Relaxed structures from a DFT study of interstitial H in amorphous InGaZnO4

They can include metastable forms and reference structures, such as a clean host or a free molecule. Learned potentials proposed many of the starting structures, and made any amorphous part.

A periodic cell (Ga24HIn24O96Zn24, charge +1), relaxed in HSE06:
169
Lattice="12.9342 0 0 0 12.9342 0 0 0 12.9342" pbc="T T T"
O 1.278 1.439 0.009
In 10.369 11.963 0.01
In 7.771 8.768 0.132
O 0.481 11.294 0.094
O 12.097 3.195 0.211
O 1.968 4.476 0.311
O 11.524 8.691 0.27
In 10.233 4.064 0.505
O 5.379 11.529 0.471
O 8.217 5.16 0.776
Zn 6.151 0.343 0.89
O 8.884 2.524 0.878
Zn 3.784 3.874 0.94
O 10.918 6.035 0.904
O 1.001 7.046 0.957
Zn 7.079 3.537 1.121
O 2.819 9.654 1.122
O 10.973 0.276 1.469
O 4.669 7.578 1.632
Ga 1.582 10.977 1.561
Zn 2.096 1.332 1.722
Zn 12.097 1.946 1.668
In 4.796 9.997 1.741
O 9.03 8.032 1.789
Ga 10.678 8.897 1.886
Zn 8.131 10.994 1.92
O 2.698 12.425 1.865
Zn 12.479 6.352 2.041
In 2.578 7.733 2.002
O 6.81 9.518 1.955
Ga 8.814 6.234 2.141
O 7.742 12.847 2.072
O 5.571 4.005 2.333
O 10.085 10.576 2.395
O 3.009 2.849 2.575
In 9.356 1.32 2.66
O 10.721 2.95 2.729
O 0.406 1.004 2.844
O 5.221 0.579 2.917
O 0.325 10.832 2.906
In 5.232 5.96 2.992
Zn 11.971 12.3 2.967
O 11.761 7.997 3.104
O 3.07 5.972 3.219
O 7.234 6.5 3.233
Zn 4.857 2.503 3.334
O 12.925 4.95 3.279
Ga 3.729 12.475 3.362
Zn 7.433 8.496 3.532
In 1.877 4.244 3.633
O 9.722 5.731 3.685
O 2.288 8.784 3.734
O 4.261 10.738 3.667
Ga 6.843 0.001 3.817
O 7.797 1.536 4.145
O 10.399 12.899 4.132
In 11.268 4.187 4.295
In 0.328 9.217 4.288
O 7.52 11.242 4.357
In 9.713 10.873 4.522
Ga 0.988 1.126 4.566
O 2.797 0.468 4.68
O 9.027 8.792 4.735
In 10.641 7.439 4.827
Zn 7.912 5.509 4.867
O 1.015 2.883 5.009
Zn 2.4 6.76 5.061
O 6.231 8.825 5.121
Ga 3.327 9.656 5.061
O 5.41 5.963 5.166
O 11.546 9.858 5.213
O 5.098 2.778 5.297
O 0.557 7.304 5.27
O 5.922 12.847 5.593
O 12.846 0.132 5.653
O 2.8 4.798 5.706
Ga 6.253 10.749 5.722
O 10.998 2.783 5.859
O 8.075 3.886 5.878
Ga 4.619 4.493 5.949
O 11.07 5.633 5.925
O 3.55 8.006 5.943
O 1.674 10.111 6.018
In 7.132 2.016 6.054
In 10.795 0.647 6.163
Ga 5.29 7.602 6.155
In 4.175 0.917 6.253
O 4.457 10.566 6.266
Zn 7.975 8.486 6.413
O 7.975 6.567 6.49
O 10.053 11.518 6.53
Zn 1.018 11.899 6.597
Ga 9.59 3.446 6.844
In 1.506 3.471 6.924
In 12.689 6.528 6.974
O 10.937 7.995 6.996
O 8.951 1.654 7.133
Ga 11.191 9.907 7.053
O 7.304 10.128 7.21
O 2.784 12.556 7.406
O 3.312 2.455 7.531
O 5.426 4.588 7.628
Zn 9.741 6.438 7.579
Ga 1.313 9.391 7.748
O 5.838 1.562 7.832
O 12.799 10.682 7.877
Ga 3.753 11.055 7.908
Zn 8.713 11.258 7.911
O 0.687 1.881 8.024
O 0.573 4.929 7.964
O 5.716 7.708 7.979
O 9.7 4.57 8.308
O 0.708 7.809 8.277
Ga 4.872 3.032 8.413
In 6.982 6.036 8.382
O 11.015 0.517 8.5
Zn 2.22 0.999 8.699
O 8.558 7.38 8.831
O 2.721 9.843 8.816
O 10.284 10.194 8.754
O 5.281 11.323 8.783
Zn 6.135 0.096 9.097
Zn 9.15 1.181 9.077
In 6.147 9.432 9.143
O 8.048 12.541 9.117
Ga 12.329 1.626 9.273
In 11.662 11.637 9.494
Zn 0.402 4.457 9.82
O 11.753 3.219 9.934
Ga 10.021 3.939 10.049
In 9.562 8.649 10.046
Zn 0.197 7.556 10.099
O 0.061 0.132 10.239
O 4.55 3.256 10.156
O 8.842 2.576 10.335
O 7.01 5.222 10.263
O 7.8 9.79 10.324
O 2.977 0.727 10.382
O 11.294 7.621 10.57
O 1.574 3.179 10.787
In 2.886 9.281 11.019
O 4.949 9.621 10.958
Ga 3.223 2.377 11.077
O 0.597 5.93 11.054
O 0.846 9.134 11.053
In 7.889 11.698 11.098
O 6.033 12.643 11.052
Zn 5.565 4.491 11.161
O 11.24 10.855 11.392
O 9.983 5.068 11.502
O 2.978 11.283 11.64
Ga 4.798 11.423 11.624
O 9.254 0.176 11.678
Zn 8.006 6.004 11.738
In 1.517 12.726 11.698
O 9.099 7.663 11.915
O 3.172 7.317 12.005
Zn 8.264 1.823 12.055
Ga 10.796 6.936 12.207
Ga 12.574 9.824 12.216
O 6.493 7.411 12.265
Ga 1.725 6.137 12.444
Ga 0.837 3.192 12.483
H 5.002 2.142 12.675
O 3.983 2.256 12.745
O 4.867 5.116 12.786
Ga 4.843 6.949 12.761
O 6.455 2.027 12.925
O 8.583 10.704 12.909

A periodic cell (Ga24HIn24O96Zn24, charge +1), relaxed in r2SCAN:
169
Lattice="12.9342 0 0 0 12.9342 0 0 0 12.9342" pbc="T T T"
O 1.103 1.392 0.072
O 0.456 11.292 0.139
O 12.026 3.237 0.215
O 2.007 4.375 0.258
O 11.581 8.613 0.266
In 7.726 8.68 0.257
In 10.199 11.818 0.293
O 5.346 11.318 0.454
In 10.196 4.115 0.683
Zn 3.84 3.765 0.931
O 1.005 6.954 0.926
O 8.828 2.517 0.997
O 8.297 5.178 0.967
O 10.94 6.075 0.96
O 2.693 9.56 1.11
Zn 7.118 3.637 1.15
Zn 7.108 11.427 1.292
O 10.971 0.351 1.477
Zn 12.141 1.93 1.636
O 4.654 7.518 1.569
Ga 1.575 10.968 1.591
Zn 2.167 1.317 1.668
In 4.649 9.844 1.771
O 2.752 12.392 1.826
O 9.052 8.104 1.883
Ga 10.751 8.886 1.89
In 2.548 7.628 2.022
O 6.704 9.529 1.964
Zn 12.5 6.347 2.066
O 7.9 12.824 2.19
Ga 8.818 6.306 2.272
O 10.426 10.656 2.265
O 5.628 3.951 2.372
O 3.064 2.807 2.585
In 9.395 1.342 2.732
O 10.759 3.019 2.731
O 0.435 0.975 2.818
Zn 11.961 12.251 2.898
In 5.265 5.932 2.993
O 0.424 10.882 3.016
O 11.806 7.979 3.128
O 5.212 0.537 3.158
O 0.055 4.986 3.319
O 3.112 5.927 3.254
O 7.22 6.595 3.324
Zn 4.917 2.451 3.365
Ga 3.71 12.436 3.386
Zn 7.39 8.636 3.542
In 1.916 4.187 3.647
O 4.188 10.675 3.703
Ga 6.904 0.011 3.808
O 9.714 5.787 3.806
O 2.296 8.674 3.78
O 10.424 12.902 4.144
O 7.817 1.559 4.246
In 11.319 4.231 4.324
In 0.333 9.226 4.321
In 9.649 10.916 4.389
O 7.462 11.265 4.465
Ga 0.951 1.069 4.554
O 2.739 0.389 4.721
O 9.005 8.854 4.705
In 10.658 7.497 4.9
O 0.996 2.835 5.006
Zn 7.897 5.595 4.976
Zn 2.347 6.763 5.077
Ga 3.311 9.633 5.111
O 5.445 5.942 5.213
O 6.197 8.849 5.174
O 11.482 9.797 5.214
O 5.076 2.777 5.347
O 0.516 7.332 5.356
O 12.817 0.118 5.698
O 2.76 4.787 5.721
Ga 6.211 10.845 5.818
O 5.948 12.878 5.838
O 11.002 2.796 5.859
Ga 4.579 4.492 5.968
O 11.08 5.634 5.973
O 3.515 7.982 6.008
O 1.65 10.108 6.039
In 7.106 2.042 6.138
O 8.017 3.989 6.053
In 10.779 0.645 6.171
Ga 5.264 7.593 6.178
In 4.129 0.915 6.256
Zn 7.923 8.577 6.336
O 4.428 10.563 6.35
O 9.992 11.519 6.509
O 8.041 6.682 6.617
Zn 1.009 11.909 6.643
In 1.481 3.422 6.925
Ga 9.63 3.522 6.851
In 12.655 6.504 7.049
O 10.842 8.023 7.102
Ga 11.132 9.954 7.051
O 8.983 1.717 7.165
O 7.251 10.141 7.289
O 2.749 12.552 7.469
O 3.299 2.427 7.587
O 5.306 4.625 7.674
Zn 9.703 6.539 7.785
Ga 1.268 9.376 7.764
O 12.756 10.674 7.898
Zn 8.679 11.289 7.921
O 5.919 1.704 8
O 0.675 1.828 8.042
O 0.561 4.88 7.992
O 5.704 7.658 8.003
Ga 3.718 11.063 7.988
O 9.826 4.623 8.343
O 0.702 7.784 8.33
In 6.913 5.931 8.356
Ga 4.805 3.079 8.523
O 10.985 0.499 8.589
Zn 2.22 0.992 8.773
O 2.688 9.811 8.84
O 10.234 10.234 8.778
Zn 9.167 1.183 9.031
O 5.212 11.351 8.955
Zn 6.076 0.116 9.052
In 6.11 9.388 9.139
O 7.992 12.606 9.132
Ga 12.352 1.577 9.322
O 8.484 7.112 9.275
In 11.646 11.598 9.598
Zn 0.452 4.438 9.829
O 11.786 3.169 10.014
H 8.055 3.288 10.126
Ga 10.206 4.083 10.073
O 7.112 4.848 10.147
Zn 0.162 7.545 10.144
In 9.569 8.714 10.112
O 7.79 9.844 10.239
O 0.098 0.076 10.256
O 8.849 2.705 10.285
O 4.474 3.307 10.268
O 3.008 0.719 10.447
O 11.245 7.533 10.533
O 1.479 3.077 10.785
O 4.926 9.509 10.944
O 0.768 9.182 11.019
In 2.828 9.205 11.017
O 0.579 5.9 11.062
In 7.92 11.722 11.068
Ga 3.156 2.401 11.159
Zn 8.064 6.211 11.225
O 5.97 12.701 11.165
Zn 5.845 4.144 11.402
O 9.956 5.11 11.546
O 11.106 10.809 11.49
O 2.968 11.218 11.64
Ga 4.791 11.279 11.611
O 9.294 0.164 11.751
In 1.531 12.703 11.757
O 3.175 7.243 11.954
O 9.126 7.745 11.988
Zn 8.454 1.789 12.198
Ga 10.801 6.933 12.246
O 6.522 7.336 12.153
Ga 12.538 9.848 12.248
Zn 5.453 1.173 12.385
O 6.688 2.623 12.378
Ga 1.754 6.051 12.428
Ga 0.759 3.156 12.494
Ga 4.867 6.854 12.686
O 3.843 2.043 12.846
O 4.894 5.036 12.825
O 8.381 10.697 12.892

A periodic cell (Ga24HIn24O96Zn24, charge +1), relaxed in HSE06:
169
Lattice="12.9342 0 0 0 12.9342 0 0 0 12.9342" pbc="T T T"
O 1.121 1.393 0.064
O 0.485 11.286 0.14
O 12.024 3.228 0.224
O 1.996 4.385 0.241
O 11.58 8.633 0.274
In 7.738 8.67 0.274
In 10.188 11.812 0.286
O 5.346 11.29 0.47
In 10.202 4.125 0.67
Zn 3.821 3.769 0.914
O 10.973 6.064 0.931
O 1.03 6.945 0.939
O 8.843 2.525 0.991
O 8.319 5.174 0.988
Zn 7.122 3.644 1.142
O 2.711 9.559 1.143
Zn 7.118 11.409 1.296
O 10.95 0.335 1.479
O 4.649 7.505 1.586
Ga 1.585 10.963 1.599
Zn 2.139 1.314 1.686
Zn 12.108 1.927 1.651
In 4.661 9.83 1.785
O 2.743 12.396 1.845
O 9.063 8.082 1.876
Ga 10.752 8.884 1.899
In 2.554 7.63 2.035
O 6.708 9.513 1.97
Zn 12.511 6.337 2.067
O 7.879 12.833 2.185
Ga 8.799 6.301 2.298
O 10.407 10.648 2.272
O 5.627 3.959 2.373
O 3.047 2.821 2.584
In 9.382 1.337 2.726
O 10.738 3.013 2.745
O 0.417 0.98 2.83
Zn 11.95 12.237 2.892
In 5.254 5.922 3.003
O 0.415 10.864 3.007
O 11.8 7.973 3.135
O 5.205 0.538 3.192
O 0.047 4.964 3.328
O 3.107 5.923 3.26
O 7.205 6.586 3.333
Zn 4.9 2.461 3.363
Ga 3.711 12.429 3.389
Zn 7.381 8.625 3.555
In 1.911 4.19 3.663
O 4.178 10.667 3.695
Ga 6.905 0.015 3.806
O 9.706 5.793 3.822
O 2.287 8.671 3.784
O 10.408 12.89 4.145
O 7.819 1.55 4.253
In 11.298 4.237 4.32
In 0.33 9.22 4.32
In 9.647 10.912 4.403
O 7.458 11.282 4.482
Ga 0.947 1.073 4.558
O 2.734 0.384 4.716
O 9.01 8.857 4.702
In 10.659 7.506 4.903
O 1.036 2.827 5.023
Zn 7.894 5.585 4.992
Zn 2.359 6.765 5.083
Ga 3.305 9.631 5.107
O 5.428 5.947 5.214
O 6.204 8.848 5.186
O 11.488 9.794 5.215
O 5.075 2.782 5.35
O 0.526 7.336 5.357
O 12.812 0.134 5.706
O 2.765 4.785 5.726
O 10.995 2.797 5.843
Ga 6.213 10.855 5.832
O 5.936 12.891 5.872
O 8.025 3.962 6.043
Ga 4.579 4.493 5.974
O 11.094 5.652 5.96
O 3.524 7.989 6.004
O 1.648 10.106 6.037
In 7.106 2.032 6.138
In 10.774 0.643 6.151
In 4.118 0.92 6.231
Ga 5.266 7.597 6.182
Zn 7.926 8.573 6.332
O 4.427 10.566 6.332
O 10.003 11.511 6.514
O 8.009 6.672 6.631
Zn 0.996 11.903 6.637
Ga 9.626 3.498 6.848
In 1.501 3.419 6.933
In 12.668 6.498 7.031
O 8.997 1.693 7.145
O 10.816 8.027 7.087
Ga 11.136 9.949 7.053
O 7.258 10.144 7.285
O 2.747 12.55 7.453
O 3.322 2.414 7.574
O 5.301 4.637 7.676
Zn 9.693 6.515 7.763
Ga 1.262 9.378 7.76
O 12.755 10.675 7.897
Zn 8.693 11.27 7.939
O 5.971 1.735 8.02
O 0.582 4.886 7.974
O 5.703 7.682 8.009
Ga 3.712 11.062 7.964
O 0.692 1.85 8.064
O 9.844 4.602 8.329
O 0.661 7.8 8.315
In 6.888 5.958 8.377
Ga 4.822 3.079 8.513
O 10.998 0.501 8.606
Zn 2.232 0.979 8.765
O 2.686 9.814 8.826
O 10.254 10.228 8.794
O 5.214 11.357 8.907
Zn 6.093 0.109 9.024
Zn 9.173 1.172 9.017
In 6.106 9.416 9.13
O 8.002 12.598 9.141
Ga 12.364 1.579 9.33
O 8.495 7.104 9.266
In 11.651 11.604 9.599
Zn 0.465 4.443 9.818
O 11.789 3.173 10.009
H 8.06 3.272 10.114
Ga 10.207 4.078 10.066
O 7.091 4.873 10.143
Zn 0.156 7.559 10.143
In 9.56 8.7 10.095
O 4.461 3.298 10.25
O 7.8 9.855 10.204
O 0.106 0.07 10.254
O 8.851 2.7 10.27
O 2.992 0.721 10.453
O 11.243 7.556 10.552
O 1.469 3.08 10.792
O 4.921 9.531 10.917
O 0.616 5.917 11.035
O 0.782 9.179 11.034
In 2.833 9.216 11.001
Ga 3.142 2.404 11.149
In 7.907 11.712 11.069
Zn 8.071 6.213 11.222
O 5.964 12.678 11.171
Zn 5.822 4.144 11.387
O 9.945 5.104 11.535
O 11.138 10.847 11.505
O 2.967 11.218 11.641
Ga 4.785 11.272 11.64
O 9.259 0.145 11.773
In 1.53 12.703 11.757
O 3.185 7.263 11.957
O 9.122 7.756 11.979
Zn 8.463 1.798 12.197
O 6.521 7.352 12.183
Ga 10.796 6.96 12.255
Ga 12.548 9.858 12.252
Zn 5.461 1.194 12.35
O 6.697 2.637 12.367
Ga 1.761 6.066 12.42
Ga 0.755 3.154 12.5
Ga 4.867 6.858 12.697
O 3.854 2.061 12.82
O 4.886 5.046 12.817
O 8.377 10.681 12.884

A periodic cell (Ga24HIn24O96Zn24, charge +1), relaxed in r2SCAN:
169
Lattice="12.9342 0 0 0 12.9342 0 0 0 12.9342" pbc="T T T"
O 1.073 1.4 0.035
O 8.401 10.7 0.013
O 0.429 11.301 0.107
O 12.029 3.231 0.165
O 1.978 4.394 0.234
O 11.55 8.616 0.229
In 7.733 8.714 0.233
In 10.241 11.829 0.287
O 5.343 11.258 0.439
In 10.201 4.074 0.633
O 8.247 5.225 0.795
Zn 3.817 3.776 0.871
O 0.945 6.955 0.896
O 8.773 2.514 1.041
O 10.85 6.076 0.972
Zn 7.078 3.663 1.125
O 2.656 9.552 1.075
Zn 7.077 11.302 1.327
O 10.959 0.373 1.511
H 7.386 0.717 1.525
Zn 2.18 1.322 1.607
Zn 12.189 1.909 1.565
O 4.588 7.513 1.567
Ga 1.559 10.973 1.551
In 4.614 9.795 1.756
O 2.744 12.394 1.783
O 9.052 8.128 1.866
Ga 10.748 8.914 1.858
Zn 12.451 6.344 2.046
In 2.484 7.622 2.004
O 6.676 9.485 1.988
O 7.773 12.927 2.039
Ga 8.876 6.304 2.156
O 10.411 10.68 2.261
O 5.619 3.967 2.36
O 3.054 2.82 2.533
O 10.809 3.054 2.685
O 0.456 0.983 2.791
In 9.481 1.414 2.802
Zn 11.976 12.273 2.922
In 5.245 5.948 2.963
O 0.419 10.892 2.985
O 5.211 0.551 3.067
O 11.804 8.001 3.093
O 3.081 5.929 3.23
O 7.243 6.549 3.215
Zn 4.878 2.469 3.332
O 0.048 5.002 3.3
Ga 3.706 12.443 3.338
Zn 7.432 8.571 3.531
In 1.908 4.192 3.617
O 9.742 5.781 3.713
O 2.297 8.705 3.741
O 4.198 10.69 3.67
Ga 6.798 0.018 3.92
O 10.41 12.916 4.15
O 7.819 1.52 4.184
In 11.329 4.238 4.317
In 0.341 9.237 4.3
O 7.476 11.259 4.329
In 9.674 10.898 4.4
Ga 0.977 1.085 4.525
O 2.772 0.418 4.685
O 9.011 8.843 4.726
In 10.656 7.491 4.844
Zn 7.901 5.567 4.863
O 0.995 2.851 4.979
Zn 2.363 6.746 5.061
O 6.227 8.835 5.138
Ga 3.318 9.634 5.08
O 5.439 5.943 5.157
O 11.505 9.85 5.18
O 5.102 2.766 5.309
O 0.528 7.322 5.302
O 12.832 0.11 5.64
O 2.795 4.778 5.704
Ga 6.242 10.754 5.739
O 5.957 12.835 5.721
O 11.013 2.796 5.846
O 8.099 3.937 5.863
Ga 4.616 4.49 5.95
O 11.053 5.639 5.955
O 3.539 7.977 5.95
O 1.661 10.11 6.013
In 7.133 2.08 6.094
Ga 5.288 7.582 6.145
In 10.803 0.642 6.195
In 4.159 0.912 6.249
O 4.452 10.554 6.306
Zn 7.971 8.515 6.419
O 7.979 6.601 6.504
O 9.99 11.515 6.49
Zn 1.025 11.915 6.604
Ga 9.628 3.529 6.832
In 1.492 3.438 6.903
In 12.66 6.529 7.006
O 10.896 8.031 7.019
Ga 11.143 9.956 7.027
O 8.97 1.719 7.139
O 7.28 10.147 7.241
O 2.782 12.546 7.429
O 3.299 2.44 7.558
O 5.412 4.58 7.636
Zn 9.7 6.535 7.651
Ga 1.269 9.396 7.745
O 5.855 1.61 7.877
O 0.58 4.915 7.945
O 12.765 10.694 7.866
Ga 3.752 11.048 7.949
Zn 8.694 11.291 7.919
O 0.67 1.825 7.987
O 5.669 7.67 7.973
O 9.698 4.651 8.32
O 0.706 7.801 8.301
In 6.956 6.016 8.407
O 11.002 0.494 8.5
Ga 4.837 3.05 8.464
Zn 2.206 0.985 8.72
O 2.689 9.833 8.813
O 10.246 10.23 8.761
O 8.451 7.484 8.865
O 5.249 11.328 8.905
Zn 6.12 0.086 9.021
Zn 9.169 1.226 9.034
In 6.165 9.373 9.122
O 8.028 12.598 9.143
Ga 12.326 1.613 9.265
In 11.639 11.614 9.56
Zn 0.373 4.477 9.785
O 11.762 3.231 9.882
Ga 10.061 4.002 10.051
Zn 0.132 7.563 10.104
In 9.531 8.707 10.101
O 0.06 0.115 10.235
O 4.55 3.215 10.223
O 8.967 2.575 10.327
O 7.056 5.167 10.27
O 7.768 9.865 10.325
O 2.97 0.723 10.404
O 11.22 7.548 10.511
O 1.484 3.132 10.729
O 4.91 9.499 10.902
O 0.525 5.92 11.041
O 0.753 9.196 10.98
In 2.816 9.212 10.978
Ga 3.138 2.415 11.086
In 7.925 11.754 11.104
O 5.945 12.69 11.138
Zn 5.879 4.132 11.334
O 9.999 5.075 11.548
O 11.097 10.835 11.467
O 2.96 11.223 11.622
Ga 4.787 11.255 11.597
Zn 7.985 6.027 11.723
In 1.51 12.705 11.714
O 9.227 0.166 11.893
O 3.135 7.247 11.935
O 9.084 7.683 11.959
Zn 8.505 1.932 12.082
Zn 5.414 1.223 12.248
Ga 10.776 6.891 12.195
Ga 12.517 9.847 12.21
O 6.476 7.372 12.27
O 6.666 2.636 12.391
Ga 0.761 3.17 12.436
Ga 1.709 6.065 12.397
Ga 4.813 6.848 12.682
O 3.802 2.054 12.784
O 4.882 5.028 12.775

A periodic cell (Ga24HIn24O96Zn24, charge +1), relaxed in HSE06:
169
Lattice="12.9342 0 0 0 12.9342 0 0 0 12.9342" pbc="T T T"
O 1.086 1.403 0.026
O 0.457 11.296 0.108
O 12.024 3.224 0.171
O 1.962 4.405 0.222
O 11.548 8.636 0.239
In 7.74 8.694 0.26
In 10.214 11.822 0.289
O 5.336 11.237 0.455
In 10.204 4.082 0.622
O 8.262 5.226 0.806
Zn 3.792 3.778 0.855
O 0.97 6.949 0.912
O 8.786 2.522 1.037
O 10.873 6.067 0.954
Zn 7.083 3.667 1.118
O 2.675 9.553 1.109
Zn 7.081 11.293 1.316
O 10.938 0.356 1.512
H 7.38 0.703 1.533
Zn 2.154 1.319 1.622
Zn 12.159 1.903 1.571
O 4.586 7.503 1.585
Ga 1.569 10.969 1.559
In 4.625 9.786 1.774
O 2.734 12.399 1.805
O 9.059 8.106 1.865
Ga 10.747 8.912 1.868
Zn 12.461 6.337 2.047
In 2.493 7.626 2.017
O 6.68 9.478 1.995
O 7.762 12.918 2.048
Ga 8.856 6.294 2.178
O 10.386 10.671 2.264
O 5.622 3.974 2.36
O 3.037 2.832 2.533
O 10.792 3.048 2.696
O 0.439 0.988 2.801
In 9.475 1.411 2.801
Zn 11.969 12.264 2.918
In 5.239 5.937 2.971
O 0.408 10.873 2.974
O 5.21 0.553 3.082
O 11.795 7.996 3.104
O 3.08 5.927 3.235
O 7.231 6.541 3.227
Zn 4.866 2.476 3.326
O 0.041 4.986 3.31
Ga 3.71 12.441 3.343
Zn 7.429 8.562 3.54
In 1.904 4.199 3.625
O 9.733 5.779 3.724
O 2.288 8.703 3.748
O 4.188 10.685 3.666
Ga 6.795 0.021 3.93
O 7.822 1.515 4.184
O 10.399 12.909 4.154
In 11.314 4.239 4.313
In 0.336 9.233 4.3
In 9.675 10.898 4.411
O 7.476 11.269 4.352
Ga 0.978 1.093 4.527
O 2.774 0.423 4.68
O 9.02 8.845 4.72
In 10.655 7.492 4.843
Zn 7.897 5.559 4.882
O 1.028 2.85 4.989
Zn 2.374 6.751 5.067
O 6.236 8.834 5.149
Ga 3.313 9.633 5.078
O 5.426 5.948 5.158
O 11.513 9.86 5.178
O 5.104 2.776 5.307
O 0.539 7.33 5.305
O 12.835 0.129 5.647
O 2.798 4.778 5.704
Ga 6.247 10.752 5.748
O 5.948 12.851 5.725
O 10.999 2.792 5.826
O 8.096 3.922 5.876
O 11.067 5.654 5.94
O 3.55 7.984 5.947
Ga 4.615 4.493 5.953
O 1.663 10.109 6.015
In 7.135 2.074 6.088
Ga 5.292 7.585 6.149
In 10.804 0.636 6.185
In 4.157 0.925 6.229
O 4.454 10.554 6.291
Zn 7.977 8.515 6.407
O 7.958 6.599 6.519
O 9.997 11.507 6.497
Zn 1.016 11.91 6.596
Ga 9.625 3.5 6.833
In 1.505 3.44 6.905
In 12.669 6.531 6.99
O 10.882 8.034 6.999
Ga 11.147 9.953 7.025
O 8.975 1.696 7.123
O 7.287 10.144 7.238
O 2.786 12.551 7.408
O 3.314 2.438 7.541
O 5.399 4.596 7.64
Zn 9.7 6.499 7.629
Ga 1.264 9.399 7.744
O 5.877 1.627 7.873
O 0.595 4.924 7.923
O 12.765 10.695 7.865
Ga 3.743 11.052 7.924
Zn 8.704 11.27 7.938
O 0.687 1.848 8.003
O 5.68 7.694 7.976
O 9.737 4.617 8.31
O 0.669 7.817 8.291
In 6.937 6.038 8.422
O 11.018 0.495 8.499
Ga 4.846 3.053 8.452
Zn 2.22 0.979 8.706
O 2.689 9.838 8.8
O 10.268 10.221 8.773
O 8.488 7.42 8.882
O 5.248 11.338 8.86
Zn 6.133 0.083 9.002
Zn 9.176 1.216 9.023
In 6.144 9.406 9.111
O 8.035 12.593 9.15
Ga 12.338 1.613 9.267
In 11.644 11.616 9.558
Zn 0.401 4.481 9.769
O 11.786 3.231 9.889
Ga 10.086 3.992 10.051
Zn 0.127 7.579 10.108
In 9.523 8.686 10.084
O 0.062 0.108 10.229
O 4.545 3.191 10.208
O 9.006 2.559 10.327
O 7.02 5.186 10.27
O 7.782 9.875 10.26
O 2.948 0.722 10.406
O 11.221 7.576 10.54
O 1.486 3.139 10.739
O 4.901 9.527 10.879
O 0.567 5.935 11.014
O 0.763 9.2 10.994
In 2.817 9.226 10.967
Ga 3.129 2.409 11.08
In 7.906 11.735 11.096
O 5.936 12.67 11.144
Zn 5.847 4.137 11.327
O 9.992 5.074 11.541
O 11.124 10.88 11.483
O 2.953 11.227 11.625
Ga 4.774 11.255 11.625
Zn 7.985 6.036 11.706
In 1.501 12.706 11.712
O 9.167 0.141 11.928
O 3.143 7.27 11.939
O 9.074 7.693 11.954
Zn 8.508 1.934 12.078
Zn 5.427 1.242 12.223
Ga 10.763 6.907 12.206
Ga 12.521 9.859 12.216
O 6.471 7.385 12.294
O 6.673 2.651 12.381
Ga 0.756 3.171 12.439
Ga 1.716 6.08 12.391
Ga 4.81 6.854 12.693
O 3.813 2.065 12.764
O 4.864 5.039 12.772
O 8.386 10.672 12.928
